Relaxed structures: In0.125Al0.1875Ga0.6875As/GaAs on In0.4375Ga0.5625As(001)

Each layer is strained to the substrate's lattice, and an alloy is one quasirandom cell.

Bulk In0.125Al0.1875Ga0.6875As, strained in its (001) plane (3 Al, 16 As, 11 Ga and 2 In atoms), relaxed in r2SCAN+rVV10:
32
Lattice="8.2604 0 0 0 8.2604 0 0 0 11.1609" pbc="T T T"
Ga 4.148 0.016 0.721
Ga 8.243 0.018 0.727
Ga 4.149 4.115 0.717
Ga 8.244 4.117 0.722
As 2.066 -0.001 2.099
As 6.194 0.012 2.121
As 2.052 4.131 2.073
As 6.209 4.118 2.096
Al 2.048 2.081 3.456
Ga 6.209 2.08 3.468
Al 2.05 6.179 3.461
Ga 6.21 6.179 3.472
As 4.137 2.156 4.774
As 4.128 6.102 4.799
As 8.247 2.064 4.855
As 0 6.196 4.879
Ga 4.152 4.114 6.246
In 4.149 0.012 6.255
Ga 8.236 0.015 6.26
Ga 8.243 4.116 6.253
As 2.069 4.035 7.59
As 1.967 0.097 7.674
As 6.197 4.129 7.676
As 6.285 8.258 7.757
Al 2.049 2.083 9.085
Ga 6.212 2.079 9.096
In 2.052 6.176 9.087
Ga 6.214 6.179 9.101
As 0.001 2.081 10.486
As 4.131 2.065 10.461
As 4.223 6.196 10.541
As 8.171 6.186 10.567

A superlattice of the two layers (5 Al, 48 As, 41 Ga and 2 In atoms), relaxed in r2SCAN:
96
Lattice="8.2604 0 0 0 8.2604 0 0 0 33.1755" pbc="T T T"
Ga 0.002 4.134 0.679
Ga 4.126 4.134 0.712
Ga 0.003 8.257 0.717
Ga 4.125 8.257 0.727
As 2.041 4.133 2.077
As 6.215 4.138 2.055
As 2.061 8.257 2.118
As 6.197 8.251 2.095
Ga 6.213 2.082 3.428
Al 2.044 2.083 3.459
Al 2.044 6.176 3.47
Ga 6.212 6.176 3.466
As 8.237 2.064 4.846
As 4.146 2.156 4.758
As 4.129 6.101 4.798
As 8.255 6.195 4.883
Ga 4.154 4.111 6.241
In 4.15 0.015 6.254
Ga 8.23 0.016 6.262
Ga 8.238 4.113 6.252
As 2.067 4.032 7.586
As 1.964 0.097 7.677
As 6.196 4.128 7.678
As 6.284 8.258 7.765
Al 2.045 2.087 9.089
Ga 6.214 2.083 9.102
In 2.048 6.171 9.093
Ga 6.216 6.174 9.109
As 0.001 2.091 10.5
As 4.129 2.069 10.459
As 4.223 6.194 10.546
As 8.17 6.177 10.587
Ga 4.151 0.021 11.879
Ga 8.242 0.022 11.892
Ga 4.152 4.112 11.886
Ga 8.242 4.113 11.929
As 2.07 0.003 13.25
As 6.193 0.023 13.286
As 2.077 4.129 13.267
As 6.187 4.109 13.302
Al 2.071 2.063 14.633
Al 2.071 6.199 14.626
Ga 6.193 6.199 14.641
Ga 6.193 2.063 14.683
As 0.013 2.064 16.021
As 4.12 2.062 16.029
As 0.006 6.197 16.005
As 4.127 6.2 16.013
Ga 0.001 4.134 17.392
Ga 4.13 4.134 17.395
Ga 0.001 8.258 17.394
Ga 4.13 8.258 17.401
As 2.065 4.134 18.772
As 6.196 4.132 18.767
As 2.065 8.257 18.774
As 6.197 8.259 18.769
Ga 2.065 2.066 20.144
Ga 6.196 2.066 20.142
Ga 2.065 6.195 20.15
Ga 6.196 6.195 20.145
As 0 2.066 21.517
As 4.131 2.065 21.516
As -0.001 6.195 21.52
As 4.132 6.196 21.519
Ga 0 0.001 22.892
Ga 4.131 0.001 22.892
Ga 0 4.13 22.891
Ga 4.131 4.13 22.891
As 2.065 0 24.266
As 6.196 0 24.266
As 2.065 4.13 24.264
As 6.196 4.13 24.265
Ga 2.065 2.066 25.639
Ga 6.196 2.066 25.639
Ga 2.065 6.195 25.639
Ga 6.196 6.195 25.639
As 0 2.066 27.015
As 4.131 2.066 27.013
As 0 6.195 27.016
As 4.131 6.194 27.014
Ga 0 0.001 28.39
Ga 4.131 0.001 28.385
Ga 0 4.13 28.393
Ga 4.131 4.13 28.391
As 2.068 0.001 29.758
As 6.192 0.001 29.761
As 2.067 4.129 29.766
As 6.194 4.129 29.769
Ga 2.068 2.061 31.139
Ga 6.192 2.061 31.141
Ga 2.068 6.199 31.133
Ga 6.192 6.199 31.139
As 0 2.056 32.507
As 4.129 2.061 32.522
As 0.002 6.204 32.5
As 4.127 6.199 32.515
